Relaxed point defects in Zn3MgO4 (Pmn21)

Each is one defect in a periodic cell, named by the atoms that it adds and removes. Nearby atoms may have rearranged, and its site needn't be the most stable one. Unless it was free, the lattice is the bulk crystal's, which may come from another functional.

O in place of one Mg atom (Mg7O33Zn24, charge +1, atomic moments summing to 0.9 μB), loosely relaxed in r2SCAN+rVV10:
64
Lattice="6.4687 5.6014 -5.1709 6.4687 -5.6014 -5.1709 -6.4687 5.6014 -5.1709" pbc="T T T"
O 6.467 4.662 -13.544
Zn 4.839 3.754 -12.909
Zn 8.095 3.752 -12.91
O 1.723 3.691 -11.011
O 3.258 6.529 -10.982
O 3.217 0.937 -10.949
O 9.723 0.939 -10.948
O 6.47 0.953 -10.897
O 4.869 3.744 -10.937
O 8.068 3.744 -10.938
O 1.592 9.304 -10.945
Zn 1.578 1.884 -10.349
Zn 4.818 1.891 -10.335
Zn 8.121 1.891 -10.333
Zn 3.241 4.668 -10.332
Mg 6.468 4.679 -10.335
O -0.011 5.09 -10.314
Zn 1.759 7.504 -10.282
Mg 0 10.262 -10.332
O 3.238 -0.927 -8.383
O 6.468 -0.944 -8.435
O 9.697 -0.926 -8.384
O -1.62 1.872 -8.376
O 1.619 1.872 -8.377
O 3.246 4.694 -8.36
O 6.468 4.67 -8.375
O 4.839 1.854 -8.328
O 8.096 1.854 -8.327
O -0.002 4.76 -8.258
O -1.642 7.471 -8.347
O 1.64 7.47 -8.346
Zn 6.467 0.916 -7.962
Zn 4.868 -1.86 -7.771
Zn 8.069 -1.861 -7.768
Zn 0 0.94 -7.76
Mg 3.213 0.924 -7.771
Mg 9.722 0.924 -7.772
Zn -1.639 3.733 -7.813
Zn 1.637 3.733 -7.816
Zn 4.855 3.739 -7.758
Zn 8.08 3.739 -7.757
Mg -3.258 6.543 -7.736
Mg 3.258 6.544 -7.735
Zn -0.001 6.655 -7.691
O 6.471 -4.699 -5.791
O 4.746 -1.911 -5.84
O 0.001 0.925 -5.788
O 3.212 0.926 -5.811
O 4.878 3.703 -5.775
O -1.611 3.754 -5.832
O 1.612 3.753 -5.834
O 6.469 0.741 -5.626
Zn 4.896 -3.718 -5.176
Zn 3.225 -0.934 -5.161
Zn -1.591 1.893 -5.186
Zn 1.592 1.893 -5.187
Zn -3.237 4.661 -5.18
Mg 0.001 4.664 -5.225
Zn 3.237 4.66 -5.181
Zn 4.712 1.903 -5.114
O 3.22 -0.908 -3.19
O -1.625 1.872 -3.215
O 1.624 1.872 -3.216
Zn 0 0.95 -2.595

O in place of one Zn atom (Mg8O33Zn23, charge +2), loosely relaxed in r2SCAN+rVV10:
64
Lattice="6.4687 5.6014 -5.1709 6.4687 -5.6014 -5.1709 -6.4687 5.6014 -5.1709" pbc="T T T"
O 6.47 4.858 -13.243
Zn 4.698 3.701 -12.841
Zn 8.241 3.7 -12.841
O 3.228 0.935 -10.992
O 9.716 0.934 -10.987
O 1.6 3.727 -10.983
O 3.207 6.504 -10.956
O 6.471 0.943 -10.946
O 4.825 3.716 -10.914
O 8.116 3.713 -10.914
O 1.576 9.385 -10.893
Zn 4.838 1.836 -10.316
Zn 8.105 1.834 -10.314
Zn 1.624 1.87 -10.325
Mg 6.471 4.52 -10.319
Zn 3.197 4.633 -10.307
Zn 1.59 7.493 -10.348
Mg 0.003 10.354 -10.289
O 3.267 -0.928 -8.384
O 6.468 -0.921 -8.404
O 9.67 -0.929 -8.383
O -1.815 1.953 -8.428
O 1.823 1.956 -8.43
O 0.001 4.703 -8.392
O 6.47 4.687 -8.382
O -1.617 7.511 -8.365
O 1.619 7.51 -8.364
O 4.865 1.895 -8.35
O 8.076 1.894 -8.348
O 3.238 4.684 -8.343
Zn 4.889 -1.891 -7.779
Zn 8.047 -1.893 -7.782
Zn 6.47 0.944 -7.75
Zn -1.597 3.735 -7.793
Zn 1.6 3.736 -7.793
Mg 3.238 6.549 -7.778
Mg 3.291 0.913 -7.743
Mg 9.651 0.912 -7.743
Zn 4.857 3.749 -7.718
Zn 8.082 3.748 -7.717
Zn 0 6.563 -7.75
O 0.005 0.647 -7.56
O 0.009 0.72 -6.116
O 6.473 -4.626 -5.787
O 4.871 -1.876 -5.81
O 3.263 0.903 -5.785
O 6.469 0.929 -5.78
O -1.592 3.739 -5.812
O 1.596 3.739 -5.812
O 4.899 3.784 -5.722
Zn 4.853 -3.733 -5.152
Mg 6.47 -0.927 -5.192
Zn -1.736 1.923 -5.218
Zn 1.726 1.918 -5.226
Zn 4.879 1.892 -5.178
Zn -3.219 4.67 -5.195
Mg 0.002 4.678 -5.191
Zn 3.224 4.666 -5.193
Zn 3.274 -0.968 -5.136
O -1.605 1.843 -3.278
O 1.603 1.842 -3.283
O 3.232 -0.919 -3.172
Zn 0 0.948 -2.59
Mg 3.231 0.949 -2.613
